Relaxed structures from a DFT study of CHCHCO adsorbed on Co(0001)

They can include metastable forms and reference structures, such as a clean host or a free molecule. Learned potentials proposed many of the starting structures, and made any amorphous part.

A slab (C3Co64H2O, net moment 102.6 μB), relaxed in rev-vdW-DF2 with the first 32 atoms held:
70
Lattice="9.913 0 0 -4.9565 8.5849 0 0 0 22.5" pbc="T T F"
Co 0 1.431 6
Co 2.478 1.431 6
Co 4.957 1.431 6
Co 7.435 1.431 6
Co -1.239 3.577 6
Co 1.239 3.577 6
Co 3.717 3.577 6
Co 6.196 3.577 6
Co -2.478 5.723 6
Co 0 5.723 6
Co 2.478 5.723 6
Co 4.957 5.723 6
Co -3.717 7.87 6
Co -1.239 7.87 6
Co 1.239 7.87 6
Co 3.717 7.87 6
Co 1.239 0.715 8.001
Co 3.717 0.715 8.001
Co 6.196 0.715 8.001
Co 8.674 0.715 8.001
Co 0 2.862 8.001
Co 2.478 2.862 8.001
Co 4.957 2.862 8.001
Co 7.435 2.862 8.001
Co -1.239 5.008 8.001
Co 1.239 5.008 8.001
Co 3.717 5.008 8.001
Co 6.196 5.008 8.001
Co -2.478 7.154 8.001
Co 0 7.154 8.001
Co 2.478 7.154 8.001
Co 4.957 7.154 8.001
Co 0.006 1.427 10.03
Co 2.488 1.421 10.041
Co 4.972 1.422 10.047
Co 7.434 1.419 10.039
Co -1.23 3.571 10.03
Co 1.249 3.568 10.028
Co 3.72 3.574 10.035
Co 6.205 3.574 10.03
Co -2.469 5.72 10.031
Co 0.018 5.72 10.028
Co 4.959 5.714 10.043
Co -3.712 7.863 10.032
Co -1.231 7.869 10.028
Co 3.718 7.861 10.036
Co 2.473 5.721 10.052
Co 1.251 7.87 10.073
Co 1.237 0.707 11.975
Co 3.707 0.716 11.981
Co 8.695 0.726 11.958
Co 2.472 2.834 11.964
Co 0.003 2.864 11.972
Co 4.958 2.886 11.952
Co 7.443 2.872 11.964
Co -1.228 5.007 11.968
Co 1.215 4.956 12.032
Co 3.734 5 12.008
Co 6.208 5.008 11.97
Co -2.462 7.142 11.969
Co -0.025 7.112 12.01
Co 4.992 7.16 11.967
Co 6.179 0.767 12.055
Co 2.54 7.175 12.062
C 2.361 5.634 13.427
C 1.019 7.689 13.511
O 5.739 0.305 13.937
H 3.153 5.041 13.961
C 2.018 6.835 14.097
H 2.553 7.187 14.99

A slab (C3Co64H2O, net moment 102.6 μB), relaxed in rev-vdW-DF2 with the first 32 atoms held:
70
Lattice="9.913 0 0 -4.9565 8.5849 0 0 0 22.5" pbc="T T F"
Co 0 1.431 6
Co 2.478 1.431 6
Co 4.957 1.431 6
Co 7.435 1.431 6
Co -1.239 3.577 6
Co 1.239 3.577 6
Co 3.717 3.577 6
Co 6.196 3.577 6
Co -2.478 5.723 6
Co 0 5.723 6
Co 2.478 5.723 6
Co 4.957 5.723 6
Co -3.717 7.87 6
Co -1.239 7.87 6
Co 1.239 7.87 6
Co 3.717 7.87 6
Co 1.239 0.715 8.001
Co 3.717 0.715 8.001
Co 6.196 0.715 8.001
Co 8.674 0.715 8.001
Co 0 2.862 8.001
Co 2.478 2.862 8.001
Co 4.957 2.862 8.001
Co 7.435 2.862 8.001
Co -1.239 5.008 8.001
Co 1.239 5.008 8.001
Co 3.717 5.008 8.001
Co 6.196 5.008 8.001
Co -2.478 7.154 8.001
Co 0 7.154 8.001
Co 2.478 7.154 8.001
Co 4.957 7.154 8.001
Co 0.009 1.431 10.034
Co 2.479 1.422 10.029
Co 4.958 1.424 10.031
Co 7.437 1.428 10.03
Co -1.229 3.57 10.043
Co 3.711 3.573 10.027
Co 6.198 3.573 10.032
Co -2.474 5.718 10.034
Co 0.01 5.717 10.036
Co 4.961 5.724 10.027
Co -3.716 7.86 10.041
Co -1.234 7.867 10.032
Co 1.252 7.861 10.04
Co 3.714 7.861 10.046
Co 1.255 3.577 10.053
Co 2.477 5.725 10.071
Co 1.252 0.689 11.961
Co 3.723 0.718 11.974
Co 6.194 0.727 11.966
Co 8.679 0.739 11.95
Co 2.512 2.811 12.032
Co -0.007 2.854 12.011
Co 4.955 2.859 11.968
Co 7.434 2.864 11.97
Co -1.266 5.016 11.967
Co 3.749 4.964 12.006
Co 6.188 4.995 11.97
Co -2.469 7.146 11.976
Co -0.014 7.168 11.958
Co 4.974 7.153 11.981
Co 1.187 5.028 12.061
Co 2.503 7.207 12.052
C 1.364 3.487 13.428
C 2.709 5.538 13.507
O 2.963 6.736 13.929
H 0.577 2.892 13.966
C 1.706 4.691 14.095
H 1.171 5.047 14.986

A slab (C3Co64H2O, net moment 102.3 μB), relaxed in rev-vdW-DF2 with the first 32 atoms held:
70
Lattice="9.913 0 0 -4.9565 8.5849 0 0 0 22.5" pbc="T T F"
Co 0 1.431 6
Co 2.478 1.431 6
Co 4.957 1.431 6
Co 7.435 1.431 6
Co -1.239 3.577 6
Co 1.239 3.577 6
Co 3.717 3.577 6
Co 6.196 3.577 6
Co -2.478 5.723 6
Co 0 5.723 6
Co 2.478 5.723 6
Co 4.957 5.723 6
Co -3.717 7.87 6
Co -1.239 7.87 6
Co 1.239 7.87 6
Co 3.717 7.87 6
Co 1.239 0.715 8.001
Co 3.717 0.715 8.001
Co 6.196 0.715 8.001
Co 8.674 0.715 8.001
Co 0 2.862 8.001
Co 2.478 2.862 8.001
Co 4.957 2.862 8.001
Co 7.435 2.862 8.001
Co -1.239 5.008 8.001
Co 1.239 5.008 8.001
Co 3.717 5.008 8.001
Co 6.196 5.008 8.001
Co -2.478 7.154 8.001
Co 0 7.154 8.001
Co 2.478 7.154 8.001
Co 4.957 7.154 8.001
Co 4.96 1.428 10.036
Co 7.445 1.428 10.046
Co 3.719 3.572 10.04
Co 6.215 3.576 10.042
Co -2.467 5.721 10.034
Co 0.008 5.72 10.028
Co 2.488 5.721 10.033
Co 4.967 5.715 10.035
Co -3.711 7.853 9.989
Co -1.234 7.875 10.042
Co 1.251 7.866 10.03
Co 3.734 7.863 10.012
Co -0.001 1.432 10.06
Co 2.483 1.435 10.05
Co -1.222 3.575 10.053
Co 1.251 3.566 10.056
Co 1.229 0.682 11.977
Co 3.726 0.71 12.004
Co 6.18 0.695 11.963
Co 8.636 0.701 12.037
Co 2.541 2.893 12.039
Co 4.994 2.871 11.957
Co 7.442 2.856 12.017
Co -1.235 5.046 11.971
Co 1.246 5.04 11.963
Co 3.732 5.031 11.968
Co 6.207 5.022 11.974
Co -2.489 7.165 11.963
Co 0.001 7.157 11.968
Co 2.491 7.17 11.968
Co 4.962 7.178 11.959
Co -0.001 2.915 12.066
C 1.28 1.811 13.494
C 8.734 1.975 13.476
O 2.46 2.172 13.904
H 7.849 2.356 14.043
C 0.058 2.272 14.103
H 0.125 2.904 14.999

A slab (C3Co64H2O, net moment 102.4 μB), relaxed in rev-vdW-DF2 with the first 32 atoms held:
70
Lattice="9.913 0 0 -4.9565 8.5849 0 0 0 22.5" pbc="T T F"
Co 0 1.431 6
Co 2.478 1.431 6
Co 4.957 1.431 6
Co 7.435 1.431 6
Co -1.239 3.577 6
Co 1.239 3.577 6
Co 3.717 3.577 6
Co 6.196 3.577 6
Co -2.478 5.723 6
Co 0 5.723 6
Co 2.478 5.723 6
Co 4.957 5.723 6
Co -3.717 7.87 6
Co -1.239 7.87 6
Co 1.239 7.87 6
Co 3.717 7.87 6
Co 1.239 0.715 8.001
Co 3.717 0.715 8.001
Co 6.196 0.715 8.001
Co 8.674 0.715 8.001
Co 0 2.862 8.001
Co 2.478 2.862 8.001
Co 4.957 2.862 8.001
Co 7.435 2.862 8.001
Co -1.239 5.008 8.001
Co 1.239 5.008 8.001
Co 3.717 5.008 8.001
Co 6.196 5.008 8.001
Co -2.478 7.154 8.001
Co 0 7.154 8.001
Co 2.478 7.154 8.001
Co 4.957 7.154 8.001
Co 0.01 1.438 10.048
Co 7.442 1.425 10.04
Co -1.231 3.567 10.043
Co 1.238 3.569 10.027
Co 3.716 3.564 10.033
Co 6.2 3.566 10.033
Co -2.47 5.709 10.03
Co 0.002 5.721 10.031
Co 2.486 5.721 10.029
Co 4.958 5.709 10.031
Co -3.713 7.851 10.023
Co -1.237 7.877 10.046
Co 1.247 7.863 10.03
Co 3.728 7.869 10.039
Co 2.481 1.422 10.051
Co 4.951 1.414 10.053
Co 1.234 0.585 12.024
Co 6.22 0.71 11.96
Co 8.694 0.711 12.018
Co 2.478 2.923 12.024
Co 4.972 2.869 11.962
Co 7.429 2.868 11.968
Co -1.228 5.003 11.973
Co 1.244 5.033 11.963
Co 3.711 5.005 11.969
Co 6.201 4.997 11.972
Co -2.473 7.11 11.96
Co 0.013 7.15 11.961
Co 4.956 7.112 11.967
Co 2.491 7.159 11.966
Co 3.723 0.702 12.067
Co 0.005 2.929 12.064
C -0.003 1.494 13.375
C 2.464 1.577 13.399
C 1.186 2.253 13.763
O 3.393 1.12 14.118
H -0.708 1.273 14.198
H 1.196 2.807 14.713

A slab (C3Co64H2O, net moment 102.4 μB), relaxed in rev-vdW-DF2 with the first 32 atoms held:
70
Lattice="9.913 0 0 -4.9565 8.5849 0 0 0 22.5" pbc="T T F"
Co 0 1.431 6
Co 2.478 1.431 6
Co 4.957 1.431 6
Co 7.435 1.431 6
Co -1.239 3.577 6
Co 1.239 3.577 6
Co 3.717 3.577 6
Co 6.196 3.577 6
Co -2.478 5.723 6
Co 0 5.723 6
Co 2.478 5.723 6
Co 4.957 5.723 6
Co -3.717 7.87 6
Co -1.239 7.87 6
Co 1.239 7.87 6
Co 3.717 7.87 6
Co 1.239 0.715 8.001
Co 3.717 0.715 8.001
Co 6.196 0.715 8.001
Co 8.674 0.715 8.001
Co 0 2.862 8.001
Co 2.478 2.862 8.001
Co 4.957 2.862 8.001
Co 7.435 2.862 8.001
Co -1.239 5.008 8.001
Co 1.239 5.008 8.001
Co 3.717 5.008 8.001
Co 6.196 5.008 8.001
Co -2.478 7.154 8.001
Co 0 7.154 8.001
Co 2.478 7.154 8.001
Co 4.957 7.154 8.001
Co 0.01 1.439 10.033
Co 4.966 1.427 10.03
Co 7.441 1.426 10.029
Co -1.233 3.582 10.027
Co 3.711 3.572 10.046
Co 6.198 3.577 10.031
Co -2.466 5.721 10.043
Co -0.002 5.711 10.048
Co 2.496 5.729 10.023
Co 4.973 5.723 10.03
Co -3.706 7.871 10.033
Co -1.23 7.866 10.04
Co 1.244 7.86 10.039
Co 3.73 7.875 10.031
Co 2.489 1.444 10.053
Co 1.248 3.579 10.051
Co 1.24 0.698 11.961
Co 3.734 0.697 11.96
Co 6.198 0.702 11.966
Co 8.673 0.723 11.969
Co -0.054 2.83 12.024
Co 7.415 2.845 11.963
Co 4.966 2.853 11.961
Co 3.757 5.026 11.96
Co 6.204 5.001 11.973
Co 1.349 5.077 12.024
Co 0.013 7.139 12.018
Co -2.487 7.156 11.968
Co 2.514 7.175 11.967
Co 4.968 7.154 11.972
Co 2.492 2.864 12.068
Co -1.295 4.97 12.063
C 1.102 3.515 13.399
C -0.056 5.694 13.374
C -0.123 4.284 13.762
O 1.963 2.941 14.119
H -0.216 6.415 14.197
H -0.6 3.998 14.711
